Relaxed crystal structures

Sr2Pt4In3 (Cmce), relaxed in r2SCAN:
{"group": "Cmce", "cell": {"a": 6.081, "b": 16.688, "c": 7.661}, "sites": [["Sr", "8f", 0, 0.1004, 0.4102], ["Pt", "8e", 0.25, 0.4292, 0.25], ["Pt", "8f", 0, 0.1721, 0.019], ["In", "4a", 0, 0, 0], ["In", "8e", 0.25, 0.2639, 0.25]]}

Na2Pt4Sb3 (Cmce), relaxed in r2SCAN:
{"group": "Cmce", "cell": {"a": 6.42, "b": 16.027, "c": 7.132}, "sites": [["Na", "8f", 0, 0.0867, 0.403], ["Pt", "8e", 0.25, 0.421, 0.25], ["Pt", "8f", 0, 0.171, 0.0125], ["Sb", "4a", 0, 0, 0], ["Sb", "8e", 0.25, 0.2532, 0.25]]}

Sc2Pt4Al3 (Cmce), relaxed in r2SCAN:
{"group": "Cmce", "cell": {"a": 5.43, "b": 14.726, "c": 7.443}, "sites": [["Sc", "8f", 0, 0.1014, 0.4057], ["Pt", "8e", 0.25, 0.4397, 0.25], ["Pt", "8f", 0, 0.1797, 0.0273], ["Al", "4a", 0, 0, 0], ["Al", "8e", 0.25, 0.2679, 0.25]]}

Mg2Pt4Al3 (Cmce), no spin, relaxed in r2SCAN:
{"group": "Cmce", "cell": {"a": 5.562, "b": 14.799, "c": 7.142}, "sites": [["Mg", "8f", 0, 0.0962, 0.407], ["Pt", "8e", 0.25, 0.4366, 0.25], ["Pt", "8f", 0, 0.1751, 0.0349], ["Al", "4a", 0, 0, 0], ["Al", "8e", 0.25, 0.2673, 0.25]]}

La2Pt4Cu3 (Cmce), relaxed in r2SCAN:
{"group": "Cmce", "cell": {"a": 5.548, "b": 15.342, "c": 7.608}, "sites": [["La", "8f", 0, 0.1113, 0.4123], ["Pt", "8e", 0.25, 0.4349, 0.25], ["Pt", "8f", 0, 0.173, 0.0169], ["Cu", "4a", 0, 0, 0], ["Cu", "8e", 0.25, 0.2654, 0.25]]}

Pr2Pt4Al3 (Cmce), relaxed in r2SCAN:
{"group": "Cmce", "cell": {"a": 5.689, "b": 15.711, "c": 7.565}, "sites": [["Pr", "8f", 0, 0.1071, 0.4081], ["Pt", "8e", 0.25, 0.4375, 0.25], ["Pt", "8f", 0, 0.1849, 0.0241], ["Al", "4a", 0, 0, 0], ["Al", "8e", 0.25, 0.2729, 0.25]]}

La2Pt4Ga3 (Cmce), relaxed in r2SCAN:
{"group": "Cmce", "cell": {"a": 5.749, "b": 15.858, "c": 7.548}, "sites": [["La", "8f", 0, 0.1084, 0.4098], ["Pt", "8e", 0.25, 0.4369, 0.25], ["Pt", "8f", 0, 0.1831, 0.023], ["Ga", "4a", 0, 0, 0], ["Ga", "8e", 0.25, 0.2714, 0.25]]}

La2Pt4Al3 (Cmce), relaxed in r2SCAN:
{"group": "Cmce", "cell": {"a": 5.753, "b": 15.894, "c": 7.511}, "sites": [["La", "8f", 0, 0.1067, 0.409], ["Pt", "8e", 0.25, 0.4359, 0.25], ["Pt", "8f", 0, 0.1838, 0.0244], ["Al", "4a", 0, 0, 0], ["Al", "8e", 0.25, 0.2723, 0.25]]}
